Relaxed structures: Ca0.5Pb0.5TiO3/NaTaO3 on LaAlO3(001)

Each layer is strained to the substrate's lattice, and an alloy is one ordered cell. In a superlattice, the layers' middles were held while the interfaces relaxed.

Bulk NaTaO3, strained in its (001) plane, started from a⁻a⁻c⁻ tilts (NaTaO3), relaxed in r2SCAN:
{"group": "C2/c", "cell": {"a": 9.53, "b": 5.363, "c": 5.363, "beta": 123.71}, "sites": [["Na", "4e", 0, 0.2406, 0.25], ["O", "4e", 0, 0.2139, 0.75], ["O", "8f", 0.2331, 0.4386, 0.2948], ["Ta", "4c", 0.25, 0.25, 0]]}

A superlattice of the two layers (5 Ca, 13 Na, 72 O, 6 Pb, 13 Ta and 11 Ti atoms), relaxed in r2SCAN:
120
Lattice="5.363 0 0 0 5.363 0 0 0 47.3812" pbc="T T T"
O 4.248 3.818 0.11
O 3.743 1.068 0.306
Pb 5.346 2.582 2.014
O 2.487 2.82 1.985
O 0.262 5.313 2.016
Ca 2.678 5.214 2.056
O 3.779 1.115 3.77
O 4.18 3.863 3.92
Ti 0.05 5.324 3.944
O 1.136 1.555 4.036
Ti 2.699 2.625 4.005
O 1.585 4.272 4.211
Ca 2.767 0.038 5.974
O 5.155 0.132 5.977
O 2.825 2.49 5.966
Pb 0.038 2.696 5.971
O 1.585 4.266 7.721
Ti 0 0 7.946
O 1.148 1.533 7.946
Ti 2.682 2.682 7.946
O 4.215 3.83 7.946
O 3.778 1.097 8.171
Pb 5.33 2.648 9.933
O 2.546 2.883 9.933
O 0.202 5.227 9.933
Ca 2.619 5.301 9.933
O 3.778 1.097 11.694
Ti 0 0 11.919
O 1.148 1.533 11.919
Ti 2.682 2.682 11.919
O 4.215 3.83 11.919
O 1.585 4.266 12.144
Ca 2.744 0.062 13.906
O 5.161 0.136 13.906
O 2.817 2.48 13.906
Pb 0.033 2.715 13.906
O 1.573 4.278 15.655
O 1.119 1.56 15.854
Ti 2.702 2.642 15.883
O 4.184 3.859 15.912
Ti 0.038 5.341 15.872
O 3.763 1.106 16.108
Pb 5.355 2.609 17.853
O 2.502 2.854 17.856
Ca 2.681 5.238 17.867
O 0.223 5.28 17.856
O 3.802 1.16 19.576
Ti 2.7 2.634 19.82
O 4.135 3.892 19.784
Ti 0.035 5.324 19.822
O 1.132 1.534 19.878
O 1.495 4.214 20.018
Na 2.741 0.025 21.652
Pb 0.024 2.702 21.694
O 5.136 0.111 21.862
O 2.826 2.524 21.86
O 1.668 4.358 23.566
O 1.005 1.688 23.802
Ta 2.687 2.665 23.843
Ta 0.026 5.356 23.828
O 4.321 3.737 24.024
O 3.73 1.061 24.085
O 0.31 0.012 25.803
Na 0.013 2.561 25.818
O 2.403 2.831 25.805
Na 2.67 5.237 25.795
O 3.726 1.038 27.5
O 4.349 3.704 27.561
Ta 2.69 2.692 27.762
Ta 0.002 5.362 27.757
O 1.047 1.64 27.971
O 1.655 4.326 28.024
Na 2.694 0.148 29.721
O 3.007 2.581 29.719
Na 5.36 2.82 29.708
O 5.039 5.291 29.718
O 1.035 1.644 31.429
O 1.646 4.326 31.429
Ta 0 0 31.671
Ta 2.682 2.682 31.671
O 3.717 1.037 31.912
O 4.328 3.719 31.912
O 0.321 0.086 33.635
Na 0.009 2.542 33.635
O 2.361 2.767 33.635
Na 2.672 5.224 33.635
O 3.717 1.037 35.357
O 4.328 3.719 35.357
Ta 0 0 35.598
Ta 2.682 2.682 35.598
O 1.035 1.644 35.84
O 1.646 4.326 35.84
Na 2.691 0.139 37.562
O 3.002 2.596 37.562
Na 5.354 2.821 37.562
O 5.042 5.277 37.562
O 1.035 1.645 39.284
O 1.646 4.327 39.275
Ta 2.68 2.683 39.507
Ta 5.362 5.362 39.531
O 3.717 1.042 39.771
O 4.325 3.719 39.764
O 0.322 0.073 41.485
Na 5.359 2.541 41.492
O 2.355 2.785 41.478
Na 2.675 5.22 41.483
O 3.715 1.047 43.193
O 4.315 3.731 43.232
Ta 2.667 2.669 43.41
Ta 0.007 5.359 43.465
O 1.012 1.672 43.65
O 1.652 4.337 43.699
O 2.963 2.558 45.4
Na 5.339 2.791 45.434
O 5.076 5.339 45.413
Na 2.706 0.077 45.466
O 1.037 1.613 47.211
O 1.589 4.312 47.227
Ta 2.671 2.659 47.318
Ti 5.358 5.344 47.292
